Relaxed structures: P63/mmc Hf(0001) on P-3m1 NiTe2(0001)

13 cells of Hf(0001) on 9 of NiTe2(0001), with [2-750] along [11-20]; the film is strained by +0.6% and +0.6% in the plane and −0.2% along its normal. The learned potential PET-MAD placed the film on the substrate, for up to three pairs of terminations. DFT then relaxed up to 6 Å on each side of the interface, with the rest of the substrate held and the rest of the film rigid, and the same atoms of each slab alone.

The strained slab of P63/mmc Hf(0001) alone (Hf65), relaxed in r2SCAN+rVV10:
65
Lattice="11.5471 0 0 -5.7736 10.0001 0 0 0 23.04" pbc="T T F"
Hf 3.277 0.158 6.612
Hf 6.387 0.927 6.613
Hf 9.494 1.696 6.613
Hf 1.057 2.465 6.612
Hf 4.165 3.234 6.612
Hf 7.275 4.003 6.612
Hf -1.164 4.773 6.612
Hf 1.945 5.542 6.613
Hf 5.054 6.311 6.612
Hf -3.384 7.081 6.612
Hf -0.275 7.85 6.613
Hf 2.834 8.619 6.612
Hf 5.942 9.388 6.613
Hf 1.498 0.671 8.966
Hf 4.607 1.44 8.966
Hf 7.716 2.21 8.967
Hf -0.723 2.979 8.966
Hf 2.386 3.748 8.966
Hf 5.495 4.517 8.966
Hf -2.944 5.287 8.966
Hf 0.165 6.056 8.966
Hf 3.275 6.826 8.966
Hf 6.383 7.595 8.966
Hf -2.055 8.364 8.966
Hf 1.054 9.133 8.966
Hf 4.163 9.902 8.966
Hf 3.264 0.167 11.519
Hf 6.373 0.936 11.519
Hf 9.481 1.705 11.519
Hf 1.043 2.474 11.519
Hf 4.152 3.243 11.519
Hf 7.261 4.013 11.519
Hf -1.177 4.782 11.519
Hf 1.931 5.551 11.519
Hf 5.04 6.321 11.519
Hf -3.398 7.09 11.519
Hf -0.289 7.859 11.519
Hf 2.82 8.628 11.519
Hf 5.928 9.397 11.519
Hf 1.487 0.678 14.077
Hf 4.596 1.447 14.077
Hf 7.704 2.216 14.077
Hf -0.734 2.985 14.077
Hf 2.375 3.755 14.077
Hf 5.484 4.524 14.077
Hf -2.954 5.293 14.077
Hf 0.154 6.062 14.077
Hf 3.263 6.832 14.077
Hf 6.372 7.601 14.077
Hf -2.066 8.37 14.077
Hf 1.043 9.139 14.077
Hf 4.151 9.909 14.077
Hf 3.262 0.164 16.49
Hf 6.371 0.933 16.49
Hf 9.48 1.702 16.49
Hf 1.041 2.472 16.49
Hf 4.15 3.241 16.49
Hf 7.259 4.01 16.49
Hf -1.179 4.779 16.49
Hf 1.93 5.549 16.49
Hf 5.038 6.318 16.49
Hf -3.4 7.087 16.49
Hf -0.291 7.856 16.49
Hf 2.818 8.626 16.49
Hf 5.927 9.395 16.49
